Relaxed structures: amorphous Hf35Zr29Al20Ta16 oxide

A learned potential made each cell by melting and quenching, and DFT then relaxed it at 0 K.

A cell of the glass, with its volume free (Al7Hf12O67Ta5Zr10), relaxed in r2SCAN+rVV10:
101
Lattice="10.8654 0 0 0 10.8654 0 0 0 10.8654" pbc="T T T"
O 7.874 7.276 0.004
Hf 10.336 2.206 0.266
O 7.799 2.752 0.644
Zr 2.728 0.911 0.756
O 0.716 0.517 0.858
O 5.004 0.533 0.919
O 2.362 7.132 0.853
O 9.114 0.679 0.963
Al 10.3 10.257 1.033
Hf 7.075 0.697 1.139
O 5.277 7.452 1.062
O 4.093 4.991 1.279
O 8.123 5.099 1.535
O 2.936 9.962 1.489
Zr 8.582 8.107 1.743
Zr 4.788 9.348 1.658
O 6.984 9.647 1.67
O 10.18 3.266 1.999
Zr 6.132 5.742 1.964
Al 2.765 5.927 2.021
O 10.097 6.918 2.157
O 2.569 1.922 2.473
O 9.878 9.559 2.589
Zr 8.162 3.114 2.704
O 1.545 4.863 2.717
O 6.194 3.791 2.8
Hf 10.433 5.158 2.803
O 7.219 7.255 3.046
O 7.154 1.283 3.096
O 2.896 6.626 3.663
O 4.437 9.024 3.752
O 8.871 4.56 3.962
O 5.341 5.839 3.978
O 0.726 0.338 4.169
Ta 1.969 1.722 4.191
Al 5.21 4.087 4.205
Al 10.399 9.881 4.22
O 9.129 2.105 4.365
O 3.577 3.453 4.366
O 0.965 3.211 4.787
Al 3.174 7.911 4.811
Hf 2.129 5.061 4.869
O 0.074 5.539 4.913
Hf 6.389 7.363 4.942
O 10.826 8.386 5.077
Zr 7.615 0.992 5.157
O 8.998 10.33 5.213
O 5.577 1.051 5.424
O 3.175 1.052 5.473
O 6.545 9.376 5.527
Zr 9.854 3.495 5.638
Zr 4.538 10.168 5.637
O 8.342 7.562 5.71
O 2.527 9.328 5.688
O 5.939 3.69 5.762
Al 9.817 6.542 5.922
O 4.59 7.796 5.927
O 2.308 6.794 6.139
Hf 4.342 2.549 6.541
O 3.33 4.529 6.493
O 8.882 5.08 6.479
O 6.21 6.165 6.647
O 8.16 2.576 6.671
Hf 0.888 8.573 6.82
Ta 8.152 9.222 6.833
O 7.596 0.138 7.204
O 0.104 2.794 7.228
Hf 4.222 6.169 7.209
Hf 7.146 4.477 7.327
O 10.654 6.947 7.415
O 4.334 10.28 7.686
O 1.243 10.727 7.697
O 2.777 2.242 7.813
O 9.826 9.192 7.751
O 5.595 1.835 7.977
Ta 1.088 1.719 8.364
O 5.112 4.506 8.362
O 7.356 8.401 8.364
Al 2.739 10.002 8.384
Hf 8.036 1.562 8.536
O 2.064 8.405 8.592
O 8.119 5.807 8.904
O 7.471 3.406 9.063
O 4.27 6.915 9.077
O 9.894 1.398 9.212
Zr 9.421 7.596 9.292
Hf 5.015 0.596 9.43
O 2.985 0.179 9.726
O 2.651 4.928 9.709
O 6.991 0.573 9.926
Hf 1.98 6.81 9.896
Zr 5.993 7.661 9.934
O 0.052 6.631 10.041
O 1.307 2.33 10.168
Ta 4.364 4.33 10.187
O 5.203 9.401 10.19
O 9.886 4.071 10.34
O 4.284 2.489 10.375
Ta 8.139 4.612 10.472
O 6.104 5.194 10.715
O 9.728 8.994 10.843

A cell of the glass, with its volume free (Al6Hf12O68Ta6Zr10), relaxed in r2SCAN+rVV10:
102
Lattice="10.7664 0 0 0 10.7664 0 0 0 10.7664" pbc="T T T"
O 10.424 3.911 0.119
O 4.616 4.184 0.188
O 3.495 9.977 0.234
Zr 6.546 4.247 0.527
O 4.554 6.974 0.548
Zr 9.613 2.076 0.69
Al 3.334 8.26 0.7
Hf 5.527 10.095 0.829
Hf 0.591 7.199 0.873
Zr 8.692 9.571 0.902
Zr 1.593 10.729 0.949
O 2.142 5.836 1.024
O 6.854 8.474 0.992
O 2.426 2.023 1.171
O 7.766 2.766 1.24
O 5.209 1.264 1.297
Hf 1.273 4.045 1.343
O 7.126 5.857 1.648
O 10.3 0.146 1.717
O 9.651 7.983 1.719
O 1.906 8.564 1.723
O 7.255 10.729 1.793
O 10.615 5.633 2.003
Ta 4.001 2.552 2.134
Ta 5.79 7.207 2.188
O 0.097 2.64 2.339
O 4.541 8.848 2.279
O 5.675 3.481 2.462
Hf 6.882 1.722 2.766
O 2.841 4.02 2.906
Zr 8.923 6.312 2.936
O 1.737 10.696 3.018
O 4.678 6.162 3.276
O 8.726 1.353 3.439
O 4.095 1.467 3.644
Zr 10.763 1.06 3.671
O 6.957 7.712 3.671
O 8.641 4.585 3.776
Zr 2.492 8.85 3.83
O 1.558 7.15 3.859
Al 3.659 5.053 4.123
O 9.736 7.043 4.617
O 6.967 2.489 4.677
O 6.714 10.586 4.67
O 1.444 1.965 4.853
O 9.73 10.402 5.007
O 4.365 3.73 5.105
Al 1.06 6.14 5.223
O 4.093 8.476 5.151
Hf 6.141 8.767 5.299
O 0.26 4.593 5.38
O 1.255 9.365 5.401
Zr 8.194 0.921 5.528
Hf 3.325 1.806 5.522
O 9.862 2.332 5.525
O 2.866 5.822 5.535
Hf 8.961 4.202 5.644
O 6.977 4.976 5.84
Hf 10.03 8.578 5.835
Ta 5.951 3.347 6.098
Al 0.708 3.03 6.17
O 5.755 6.992 6.446
O 8.065 8.654 6.499
O 3.244 0.148 6.569
O 5.151 1.683 6.613
O 0.522 7.009 6.67
O 7.767 2.634 6.942
Hf 3.762 7.063 6.914
O 2.349 2.924 6.974
Al 1.76 10.068 6.962
O 5.793 9.672 7.17
O 8.718 5.426 7.41
O 2.605 8.616 7.713
O 8.427 0.243 7.779
O 0.843 0.649 7.758
O 5.643 4.141 7.815
Ta 6.689 5.749 7.754
O 0.017 9.056 7.762
O 0.046 3.52 7.861
O 2.29 6.031 8.175
Zr 4.808 0.48 8.291
Ta 7.333 9.134 8.345
Al 7.772 1.785 8.532
Ta 1.098 7.477 8.518
O 4.722 6.28 8.57
O 7.042 7.379 8.724
Hf 1.721 2.396 8.861
O 6.159 1.666 9.085
Zr 9.584 4.568 9.108
Hf 10.239 10.595 9.088
O 3.257 1.258 9.185
O 8.873 2.706 9.478
O 7.462 4.957 9.602
O 8.779 9.033 9.608
O 5.995 9.9 9.626
O 10.64 6.52 9.724
Hf 3.405 5.6 10.049
O 2.123 3.966 10.073
O 2.296 7.566 10.137
O 0.538 1.271 10.252
O 8.796 0.491 10.437
O 0.457 9.374 10.427

A cell of the glass, with its volume free (Al7Hf12O67Ta5Zr10), relaxed in r2SCAN+rVV10:
101
Lattice="10.7824 0 0 0 10.7824 0 0 0 10.7824" pbc="T T T"
O 10.461 1.912 0.031
O 8.585 4.135 0.155
O 7.315 7.179 0.275
Hf 0.005 8.905 0.254
O 7.204 1.636 0.528
Hf 4.932 1.368 0.62
O 1.407 7.439 0.737
Ta 1.474 0.91 0.76
O 3.718 5.265 0.768
Hf 7.443 9.272 0.904
O 3.207 0.338 1.035
O 3.423 2.911 1.071
Ta 3.278 7.111 1.052
Ta 7.854 5.622 1.193
Zr 10.392 3.632 1.33
O 9.865 5.729 1.402
O 6.214 4.836 1.492
O 5.843 10.482 1.505
O 0.571 10.31 1.759
Al 4.715 4.007 1.869
O 9.872 8.239 1.971
O 1.007 2.158 2.145
O 8.47 10.556 2.088
O 5.54 2.403 2.222
O 4.26 8.201 2.175
O 1.056 4.591 2.474
O 8.782 3.4 2.578
Zr 7.445 1.51 2.746
O 7.015 8.404 2.69
Hf 0.377 6.625 2.766
O 2.437 6.679 2.974
O 7.891 6.078 3.118
Zr 5.393 9.439 3.316
O 3.964 4.484 3.401
Zr 10.016 9.852 3.386
Zr 2.21 3.217 3.516
O 9.493 1.066 3.828
O 3.091 1.417 3.776
O 6.121 0.459 4.061
Al 3.311 5.897 4.247
O 0.511 8.108 4.194
Hf 8.42 4.444 4.319
O 10.268 5.567 4.341
Al 7.517 7.466 4.254
O 7.299 2.793 4.523
O 8.614 8.859 4.758
O 6.015 8.107 4.906
O 0.814 2.913 4.97
O 3.986 9.632 4.964
O 0.277 10.376 5.238
Ta 4.066 0.871 5.277
O 2.342 4.81 5.304
Zr 10.347 1.44 5.604
O 4.935 2.473 5.646
O 7.662 5.928 5.602
O 3.763 6.856 5.664
O 9.354 3.596 5.953
Hf 0.317 4.732 5.982
Al 4.691 8.331 6.009
O 8.505 0.709 6.231
Hf 0.829 8.56 6.164
Hf 6.767 1.893 6.267
Al 8.584 9.724 6.304
O 5.611 0.177 6.568
O 2.842 1.046 6.638
O 1.27 6.604 6.917
Hf 3.082 5.537 7.214
O 9.926 8.851 7.162
O 6.611 3.585 7.387
O 2.177 9.285 7.391
Zr 7.993 5.232 7.516
O 9.912 5.651 7.513
O 0.393 1.116 7.667
O 5.147 8.565 7.698
O 1.09 4.054 7.795
O 7.665 9.523 7.765
O 4.992 5.903 7.861
O 3.658 3.8 8.177
Hf 2.306 0.215 8.368
O 7.84 7.086 8.37
Ta 5.929 10.368 8.397
O 6.89 1.244 8.548
Al 5.348 4.2 8.479
O 8.979 3.276 8.569
Al 8.93 8.487 8.66
Zr 0.033 2.598 8.926
Zr 0.512 5.913 8.992
O 4.251 0.241 9.164
O 2.505 5.874 9.164
Zr 5.91 7.221 9.235
O 6.72 5.024 9.377
O 10.412 7.621 9.438
O 2.071 1.972 9.757
Hf 7.371 2.892 9.818
O 6.311 9.254 9.934
O 5.23 3.021 9.973
O 1.157 10.305 10.046
Hf 2.872 3.894 10.098
O 0.781 4.292 10.343
O 4.242 7.592 10.321
O 8.971 9.407 10.256

A cell of the glass, with its volume free (Al7Hf12O67Ta5Zr10), relaxed in r2SCAN+rVV10:
101
Lattice="10.6481 0 0 0 10.6481 0 0 0 10.6481" pbc="T T T"
O 0.773 7.026 0.078
Zr 8.227 8.695 0.248
O 4.379 0.078 0.307
Al 0.554 8.877 0.494
O 4.085 4.159 0.849
Zr 9.777 1.645 0.873
Al 0.405 5.472 0.874
O 6.745 9.982 0.874
O 0.64 0.059 1.108
O 9.338 5.238 1.117
O 6.819 4.829 1.207
O 7.267 7.35 1.298
O 2.772 1.819 1.45
O 9.73 8.683 1.516
O 3.323 6.742 1.582
Zr 5.678 3.132 1.68
Zr 5.516 6.647 1.772
O 8.332 2.725 1.926
Ta 5.195 10.23 1.975
O 0.342 2.9 2.1
Zr 2.418 3.522 2.211
O 1.573 8.639 2.155
Al 8.216 4.487 2.388
O 1.226 5.353 2.442
O 9.205 0.44 2.55
O 6.008 1.204 2.655
O 5.459 8.496 2.867
Hf 0.077 9.754 3.059
O 3.695 10.43 3.08
O 4.183 3.37 3.257
Zr 1.992 7.054 3.292
O 6.86 3.565 3.502
Hf 7.922 1.53 3.632
Al 10.595 3.575 3.702
O 9.383 4.928 3.702
O 5.677 5.989 3.687
O 0.031 7.722 3.949
O 1.428 0.336 4.055
O 1.594 3.462 4.377
O 3.496 7.367 4.548
O 9.716 2.284 4.577
O 7.371 10.427 4.599
Hf 5.331 3.5 4.87
Hf 5.375 7.623 4.858
O 8.114 7.564 4.896
O 9.959 10.046 4.945
Zr 3.441 0.079 4.972
Ta 9.795 6.433 5.113
O 1.056 5.831 5.262
Al 8.481 9.234 5.374
Zr 0.389 1.022 5.634
O 4.809 1.653 5.636
O 7.329 2.119 5.635
O 5.155 9.607 5.659
Al 2.069 4.451 5.825
O 3.896 4.449 6.031
O 2.498 9.29 6.067
O 2.323 1.401 6.18
O 6.573 4.418 6.178
O 9.243 4.726 6.244
Hf 6.492 0.401 6.478
O 9.865 7.36 6.764
Ta 8.26 3.318 6.895
O 5.526 7.009 6.932
O 8.217 9.897 6.985
O 9.885 2.193 7.364
O 1.646 3.729 7.378
O 0.413 10.343 7.361
Zr 3.535 1.983 7.709
Hf 5.457 5.025 7.71
Ta 2.062 9.307 7.833
O 5.166 0.74 8.059
O 7.583 1.354 8.113
O 1.58 7.524 8.297
O 7.412 4.055 8.409
O 3.861 8.539 8.447
Hf 9.41 0.302 8.461
O 2.735 0.308 8.556
O 4.578 3.511 8.61
Hf 10.283 7.12 8.665
Ta 5.56 7.825 8.794
O 10.112 5.146 8.948
Hf 0.502 3.324 9.01
O 6.791 9.169 9.04
O 3.573 5.778 9.155
O 6.246 6.051 9.277
O 2.559 2.526 9.505
O 10.063 9.071 9.536
O 0.339 1.329 9.662
O 8.533 6.996 9.664
Zr 6.386 0.631 9.777
Al 3.345 4.144 9.882
O 9.335 3.164 10.126
Hf 8.173 5.035 10.072
O 2.059 9.228 10.195
O 8.524 0.35 10.294
Hf 2.903 7.314 10.26
Hf 2.283 0.662 10.589
O 6.164 2.334 10.616
O 1.52 4.389 10.611
O 4.886 7.818 10.63

A cell of the glass, with its volume free (Al6Hf11O64Ta6Zr9), relaxed in r2SCAN+rVV10:
96
Lattice="10.5577 0 0 0 10.5577 0 0 0 10.5577" pbc="T T T"
Hf 6.97 7.835 0.148
Zr 0.931 8.792 0.239
O 9.259 1.529 0.403
Hf 2.174 3.228 0.382
O 8.458 4.064 0.393
Hf 10 5.661 0.399
O 1.085 0.355 0.521
O 6.717 10.332 0.658
O 4.205 4.136 0.828
O 5.963 5.885 0.782
O 6.458 2.302 0.893
O 9.52 9.168 0.857
O 0.318 3.821 1.108
O 3.51 6.645 1.439
O 0.598 7.132 1.499
O 4.539 0.75 1.752
O 2.335 9.049 1.793
Zr 9.143 2.739 1.983
O 7.517 7.968 2.049
O 2.499 2.355 2.186
Zr 1.673 0.37 2.403
Al 6.454 0.46 2.372
O 9.24 5.77 2.357
O 8.232 0.852 2.629
Hf 4.662 5.287 2.562
Hf 9.577 7.856 2.741
Zr 2.241 7.406 3.04
O 0.036 1.696 3.11
O 0.253 9.675 3.191
O 5.986 1.78 3.444
O 5.82 9.659 3.424
O 7.964 3.591 3.479
Zr 3.963 2.029 3.571
O 5.707 6.61 3.553
O 2.998 5.546 3.708
Ta 6.885 7.996 3.914
O 2.999 0.281 3.98
Ta 9.516 0.33 4.033
O 4.897 3.908 4.093
Al 8.748 5.078 4.084
O 0.476 7.294 4.11
O 8.541 9.22 4.053
O 8.323 6.803 4.399
O 3.342 8.234 4.408
O 2.549 2.971 4.929
O 10.211 4.748 5.009
Hf 4.424 9.698 5.027
O 8.235 1.424 5.112
Hf 6.637 2.732 5.057
O 4.756 1.152 5.53
Al 0.306 6.279 5.518
Hf 3.362 4.778 5.637
O 6.176 8.586 5.595
O 10.52 0.691 5.718
O 7.406 4.549 5.756
O 1.967 6.184 6.175
Zr 1.209 2.434 6.307
O 4.853 6.01 6.369
O 5.084 3.535 6.682
Al 5.489 7.575 6.818
O 6.788 1.564 6.939
Ta 8.655 0.856 7.004
O 8.749 9.56 6.968
O 10.262 6.844 7.09
O 4.28 8.852 7.074
O 2.593 1.262 7.33
O 9.861 2.436 7.343
O 2.04 4.031 7.25
Ta 6.441 4.981 7.326
Hf 4.792 1.615 7.516
O 6.894 6.833 7.624
Hf 1.355 5.867 8.191
Hf 9.346 8.148 8.387
O 7.539 4.021 8.567
O 3.094 7.006 8.751
Al 4.008 8.842 8.825
O 8.355 1.041 8.888
O 0.036 9.749 8.922
O 4.939 10.542 8.923
O 5.189 5.104 8.989
Zr 1.631 0.582 9.08
O 10.355 4.774 9.086
O 5.424 2.526 9.227
Zr 9.463 2.929 9.345
O 0.926 2.437 9.45
O 7.839 9.085 9.398
O 0.394 7.212 9.54
O 2.575 9.422 9.569
O 5.077 7.863 9.886
O 2.315 5.045 9.972
O 8.465 6.704 10.035
O 3.249 1.63 10.135
Ta 4.024 6.062 10.194
Zr 6.427 4.019 10.395
Al 8.483 10.493 10.438
Ta 5.154 1.091 10.556

A cell of the glass, with its volume free (Al7Hf12O67Ta5Zr10), relaxed in r2SCAN+rVV10:
101
Lattice="10.7319 0 0 0 10.7319 0 0 0 10.7319" pbc="T T T"
O 8.972 7.911 0.021
O 5.514 8.127 0.029
Al 0.639 4.912 0.061
O 3.41 6.697 0.112
Hf 7.33 1.211 0.196
Zr 3.859 2.021 0.316
Ta 3.503 8.631 0.51
Zr 0.637 1.353 0.624
O 2.311 4.545 0.711
O 7.716 3.197 0.796
O 4.849 3.938 0.78
Hf 7.276 8.878 0.885
Hf 10.677 8.389 1.042
O 0.701 6.486 1.115
O 9.095 1.12 1.335
O 4.044 10.151 1.498
O 0.442 10.27 1.592
Al 2.498 6.091 1.702
O 6.676 10.668 1.661
O 2.392 1.695 1.768
O 5.049 1.95 2.229
O 2.851 7.871 2.283
O 8.817 9.18 2.294
O 4.264 5.732 2.421
O 9.914 4.493 2.522
Zr 8.751 2.971 2.555
O 6.276 8.152 2.605
Ta 4.981 3.894 2.706
O 0.111 1.954 2.773
Hf 5.134 0.021 3.146
Zr 9.927 0.06 3.131
O 0.356 8.092 3.079
O 1.763 5.48 3.199
O 6.814 3.941 3.275
Hf 10.537 6.088 3.452
O 3.366 3.388 3.653
O 8.701 6.769 3.726
Zr 1.917 1.839 3.758
Zr 4.703 7.29 3.785
O 8.565 1.481 3.929
O 3.977 9.251 4.036
O 1.227 10.645 4.148
Zr 7.767 8.397 4.151
Hf 1.973 8.71 4.153
O 6.624 10.28 4.437
O 3.918 1.025 4.674
O 4.991 4.986 4.662
Zr 2.559 4.868 4.92
O 2.98 7.015 4.914
O 9.224 9.912 4.917
O 1.044 3.237 5.02
O 6.216 2.224 5.112
O 8.452 4.308 5.159
O 6.105 7.567 5.164
Ta 6.582 4.147 5.403
O 0.462 5.667 5.353
Hf 7.747 0.754 5.667
O 0.613 8.24 5.753
Zr 10.145 3.909 6.2
Ta 4.571 1.673 6.349
O 8.264 8.059 6.295
O 9.009 2.176 6.52
O 3.211 2.959 6.515
Ta 9.9 9.124 6.691
O 6.602 5.604 6.762
Al 6.7 7.423 6.853
O 2.508 5.304 6.952
O 6.178 0.616 7.069
O 5.76 3.347 7.147
O 0.49 10.522 7.222
Hf 1.089 6.717 7.305
O 8.652 10.51 7.355
O 9.994 5.455 7.537
O 3.741 0.464 7.598
O 0.426 2.804 7.778
O 5.445 8.415 7.818
O 2.111 8.258 7.975
Hf 9.896 1.205 8.159
Hf 2.174 3.71 8.152
O 10.191 7.927 8.187
Al 6.254 4.646 8.251
O 7.212 7.116 8.681
Hf 5.493 10.335 8.663
Zr 1.903 10.08 8.789
O 7.804 4.538 9.017
O 1.327 5.331 9.122
Hf 8.993 6.417 9.07
O 5.06 5.594 9.18
Al 5.544 7.288 9.23
O 8.544 1.974 9.427
O 3.603 3.447 9.453
O 3.813 9.639 9.596
O 0.067 0.18 9.69
O 7.204 10.109 9.9
O 2.305 1.209 9.991
O 5.438 1.259 10.023
Al 8.85 3.644 10.18
Al 3.825 4.982 10.42
O 9.609 5.264 10.521
O 1.661 8.869 10.622
O 10.659 3.151 10.657
